Relaxed structures: Nb6Mo

Films of Nb6Mo with (100) faces were cut to different thicknesses. Each has the bulk's composition, and bare surfaces. Indices refer to the conventional cell of the ordered crystal (C2/m). On the cubic axes of the simpler crystal in which Nb and Mo aren't told apart, (100) is of the type {210}. The in-plane lattice was held at the bulk's, and all atoms relaxed.

Nb6Mo (C2/m), relaxed in r2SCAN+SOC:
{"group": "C2/m", "cell": {"a": 10.383, "b": 3.272, "c": 7.341, "beta": 98.24}, "sites": [["Mo", "2a", 0, 0, 0], ["Nb", "4i", 0.0699, 0.5, 0.7204], ["Nb", "4i", 0.1439, 0, 0.4315], ["Nb", "4i", 0.2074, 0.5, 0.1392]]}

The (100) surface of Nb6Mo (C2/m), 5.1 Å film, relaxed in r2SCAN:
7
Lattice="3.2721 0 0 0 7.3422 0 0 0 17.251" pbc="T T F"
Nb 0 5.804 6.72
Nb 1.636 3.697 7.18
Nb 0 1.506 7.9
Mo 1.636 6.613 8.625
Nb 0 4.378 9.351
Nb 1.636 2.186 10.071
Nb 0 0.079 10.531

The (100) surface of Nb6Mo (C2/m), 5.1 Å film, relaxed in PBEsol:
7
Lattice="3.2456 0 0 0 7.2594 0 0 0 17.251" pbc="T T F"
Nb 0 5.724 6.729
Nb 1.623 3.646 7.188
Nb 0 1.486 7.894
Mo 1.623 6.538 8.625
Nb 0 4.331 9.357
Nb 1.623 2.171 10.063
Nb 0 0.093 10.522

The (100) surface of Nb6Mo (C2/m), 5.1 Å film, relaxed in r2SCAN+SOC:
7
Lattice="3.2723 0 0 0 7.3407 0 0 0 17.251" pbc="T T F"
Nb 0 5.804 6.718
Nb 1.636 3.696 7.18
Nb 0 1.505 7.9
Mo 1.636 6.611 8.625
Nb 0 4.377 9.351
Nb 1.636 2.186 10.071
Nb 0 0.078 10.532

The (100) surface of Nb6Mo (C2/m), 10.2 Å film, relaxed in r2SCAN:
14
Lattice="3.2721 0 0 0 7.3422 0 0 0 22.3463" pbc="T T F"
Nb 0 5.962 6.719
Nb 1.636 3.761 7.143
Nb 0 1.546 7.862
Mo 1.636 6.645 8.624
Nb 0 4.444 9.334
Nb 1.636 2.253 10.069
Nb 0 0.021 10.737
Nb 1.636 5.132 11.61
Nb 0 2.901 12.278
Nb 1.636 0.709 13.013
Mo 0 5.851 13.722
Nb 1.636 3.607 14.484
Nb 0 1.393 15.203
Nb 1.636 6.534 15.627

The (100) surface of Nb6Mo (C2/m), 10.2 Å film, relaxed in PBEsol:
14
Lattice="3.2456 0 0 0 7.2594 0 0 0 22.3463" pbc="T T F"
Nb 0 5.873 6.74
Nb 1.623 3.708 7.174
Nb 0 1.52 7.883
Mo 1.623 6.562 8.645
Nb 0 4.387 9.351
Nb 1.623 2.221 10.075
Nb 0 0.02 10.739
Nb 1.623 5.075 11.607
Nb 0 2.875 12.272
Nb 1.623 0.708 12.995
Mo 0 5.793 13.701
Nb 1.623 3.576 14.463
Nb 0 1.388 15.172
Nb 1.623 6.482 15.606

The (100) surface of Nb6Mo (C2/m), 10.2 Å film, relaxed in r2SCAN+SOC:
14
Lattice="3.2723 0 0 0 7.3407 0 0 0 22.3463" pbc="T T F"
Nb 0 5.961 6.717
Nb 1.636 3.759 7.142
Nb 0 1.545 7.862
Mo 1.636 6.644 8.623
Nb 0 4.443 9.332
Nb 1.636 2.252 10.069
Nb 0 0.021 10.737
Nb 1.636 5.132 11.609
Nb 0 2.901 12.278
Nb 1.636 0.71 13.014
Mo 0 5.85 13.723
Nb 1.636 3.608 14.485
Nb 0 1.394 15.204
Nb 1.636 6.532 15.629

The (100) surface of Nb6Mo (C2/m), 15.3 Å film, relaxed in r2SCAN:
21
Lattice="3.2721 0 0 0 7.3422 0 0 0 27.4415" pbc="T T F"
Nb 0 6.001 6.716
Nb 1.636 3.771 7.143
Nb 0 1.563 7.846
Mo 1.636 6.656 8.61
Nb 0 4.447 9.314
Nb 1.636 2.253 10.041
Nb 0 0.033 10.738
Nb 1.636 5.172 11.593
Nb 0 2.927 12.249
Nb 1.636 0.699 13.002
Mo 0 5.883 13.721
Nb 1.636 3.725 14.44
Nb 0 1.497 15.192
Nb 1.636 6.595 15.849
Nb 0 4.391 16.703
Nb 1.636 2.171 17.4
Nb 0 7.32 18.127
Mo 1.636 5.11 18.831
Nb 0 2.861 19.595
Nb 1.636 0.654 20.299
Nb 0 5.766 20.726

The (100) surface of Nb6Mo (C2/m), 15.3 Å film, relaxed in PBEsol:
21
Lattice="3.2456 0 0 0 7.2594 0 0 0 27.4415" pbc="T T F"
Nb 0 5.921 6.757
Nb 1.623 3.724 7.192
Nb 0 1.536 7.882
Mo 1.623 6.576 8.654
Nb 0 4.391 9.35
Nb 1.623 2.222 10.067
Nb 0 0.031 10.766
Nb 1.623 5.111 11.601
Nb 0 2.898 12.261
Nb 1.623 0.698 13.006
Mo 0 5.817 13.721
Nb 1.623 3.677 14.435
Nb 0 1.476 15.18
Nb 1.623 6.522 15.84
Nb 0 4.343 16.676
Nb 1.623 2.153 17.375
Nb 0 7.243 18.091
Mo 1.623 5.058 18.788
Nb 0 2.838 19.56
Nb 1.623 0.651 20.249
Nb 0 5.712 20.685

The (100) surface of Nb6Mo (C2/m), 15.3 Å film, relaxed in r2SCAN+SOC:
21
Lattice="3.2723 0 0 0 7.3407 0 0 0 27.4415" pbc="T T F"
Nb 0 5.998 6.713
Nb 1.636 3.769 7.141
Nb 0 1.561 7.845
Mo 1.636 6.655 8.609
Nb 0 4.446 9.313
Nb 1.636 2.253 10.04
Nb 0 0.033 10.738
Nb 1.636 5.17 11.593
Nb 0 2.927 12.249
Nb 1.636 0.699 13.001
Mo 0 5.882 13.721
Nb 1.636 3.725 14.44
Nb 0 1.497 15.193
Nb 1.636 6.594 15.849
Nb 0 4.391 16.704
Nb 1.636 2.171 17.401
Nb 0 7.318 18.128
Mo 1.636 5.11 18.832
Nb 0 2.862 19.597
Nb 1.636 0.654 20.301
Nb 0 5.766 20.728
